Relaxed crystal structures

Sr2Pb3F10 (R-3m), relaxed in r2SCAN+rVV10:
{"group": "R-3m", "cell": {"a": 4.132, "c": 50.582}, "sites": [["Pb", "3a", 0, 0, 0], ["Pb", "6c", 0, 0, 0.2006], ["Sr", "6c", 0, 0, 0.3997], ["F", "6c", 0, 0, 0.0505], ["F", "6c", 0, 0, 0.1499], ["F", "6c", 0, 0, 0.2511], ["F", "6c", 0, 0, 0.3505], ["F", "6c", 0, 0, 0.4488]]}

Pb2LaF7 (R-3m), relaxed in r2SCAN+rVV10:
{"group": "R-3m", "cell": {"a": 4.128, "c": 63.805}, "sites": [["Pb", "3a", 0, 0, 0], ["Pb", "3b", 0, 0, 0.5], ["Pb", "6c", 0, 0, 0.1124], ["La", "6c", 0, 0, 0.2769], ["F", "6c", 0, 0, 0.3898], ["F", "6c", 0, 0, 0.0379], ["F", "6c", 0, 0, 0.3173], ["F", "6c", 0, 0, 0.0753], ["F", "6c", 0, 0, 0.2374], ["F", "6c", 0, 0, 0.1534], ["F", "6c", 0, 0, 0.459]]}
